Relaxed structures: Si0.6875Ge0.3125/Si0.71875Ge0.28125 on Si(110)

Each layer is strained to the substrate's lattice, and an alloy is one quasirandom cell.

A superlattice of the two layers (Ge38Si90), relaxed in r2SCAN:
128
Lattice="7.682 0 0 0 10.864 0 0 0 31.2099" pbc="T T T"
Si 1.949 4.048 0.943
Si 3.841 5.41 0.943
Si 0.002 0.005 0.965
Si 3.839 0.011 0.992
Si 5.732 4.047 0.998
Ge 0 5.404 1.026
Si 1.923 9.531 1.01
Si 5.759 9.531 0.999
Si 3.859 1.326 2.939
Si 7.663 1.34 2.891
Ge 1.922 2.711 2.918
Si 5.759 2.685 2.902
Ge 3.836 6.816 2.868
Si 1.897 8.184 2.926
Si 5.786 8.175 2.922
Si 0.007 6.817 2.951
Ge 5.804 4.066 4.846
Ge 7.678 0.001 4.873
Si 1.884 4.09 4.866
Ge 3.822 5.437 4.86
Si 0.022 5.49 4.882
Si 1.936 9.482 4.879
Si 5.747 9.473 4.879
Si 3.845 10.825 4.85
Ge 3.837 1.297 6.827
Ge 1.896 2.738 6.829
Si 0.001 6.818 6.82
Si 1.901 8.183 6.841
Si 5.783 8.178 6.84
Si 0.004 1.324 6.86
Ge 5.785 2.714 6.859
Ge 3.842 6.808 6.859
Si 1.936 4.087 8.789
Si 5.746 4.068 8.812
Si 3.844 5.414 8.787
Ge 7.679 5.46 8.793
Si 1.908 9.507 8.788
Si 5.776 9.502 8.789
Si 3.841 10.83 8.81
Si 0.002 10.863 8.787
Si 3.861 1.321 10.734
Si 7.663 1.343 10.705
Ge 1.921 2.714 10.738
Si 5.761 2.688 10.706
Ge 3.838 6.817 10.705
Si 1.896 8.183 10.723
Si 5.787 8.176 10.734
Si 0.005 6.822 10.753
Ge 7.677 0.006 12.688
Si 1.885 4.085 12.694
Ge 5.802 4.06 12.655
Ge 3.824 5.433 12.692
Si 0.02 5.48 12.672
Si 1.937 9.491 12.669
Si 5.745 9.481 12.686
Si 3.846 10.837 12.66
Ge 3.84 1.309 14.637
Si 7.681 6.811 14.607
Si 1.899 8.17 14.612
Si 5.785 8.183 14.647
Si 0 1.328 14.677
Ge 1.893 2.739 14.663
Ge 5.787 2.725 14.676
Ge 3.844 6.809 14.687
Si 7.66 0.027 16.617
Si 1.935 4.079 16.636
Si 5.747 4.082 16.63
Si 3.84 5.416 16.62
Ge 0.001 5.47 16.59
Ge 1.908 9.503 16.596
Si 5.774 9.506 16.6
Si 3.863 10.851 16.619
Si 3.844 1.351 18.532
Si 7.678 1.392 18.526
Si 1.933 2.713 18.545
Si 5.748 2.719 18.54
Si 7.679 6.831 18.546
Si 5.774 8.179 18.545
Ge 3.843 6.779 18.571
Si 1.907 8.156 18.561
Ge 0 5.396 20.445
Ge 0.003 0.02 20.488
Si 3.838 0.024 20.477
Si 1.947 4.024 20.498
Si 5.734 4.045 20.469
Si 3.84 5.4 20.521
Si 1.949 9.517 20.457
Si 5.733 9.525 20.464
Si 3.82 1.326 22.444
Ge 5.755 2.714 22.447
Si 3.846 6.733 22.448
Ge 7.677 6.776 22.429
Ge 1.958 8.16 22.416
Ge 5.723 8.182 22.44
Si 0.02 1.356 22.467
Si 1.927 2.706 22.453
Si 3.861 0.032 24.406
Si 7.66 0.035 24.4
Si 1.948 4.039 24.395
Si 5.732 4.06 24.42
Ge 0.003 5.413 24.428
Si 3.837 5.412 24.381
Ge 1.922 9.529 24.426
Si 5.757 9.535 24.415
Si 3.843 1.356 26.342
Si 7.678 1.389 26.318
Si 1.934 2.71 26.33
Si 5.746 2.717 26.341
Ge 3.841 6.777 26.34
Si 7.68 6.824 26.349
Si 5.773 8.178 26.337
Si 1.908 8.154 26.37
Ge 0.004 0.014 28.278
Si 3.836 0.012 28.273
Si 1.945 4.029 28.276
Si 5.735 4.05 28.265
Ge 0.001 5.405 28.261
Si 3.838 5.404 28.296
Si 1.947 9.507 28.273
Si 5.734 9.516 28.263
Si 3.817 1.315 30.238
Si 1.929 2.704 30.225
Ge 5.752 2.703 30.236
Si 3.844 6.733 30.227
Ge 7.679 6.784 30.248
Ge 5.72 8.177 30.238
Si 0.024 1.352 30.255
Ge 1.962 8.174 30.252
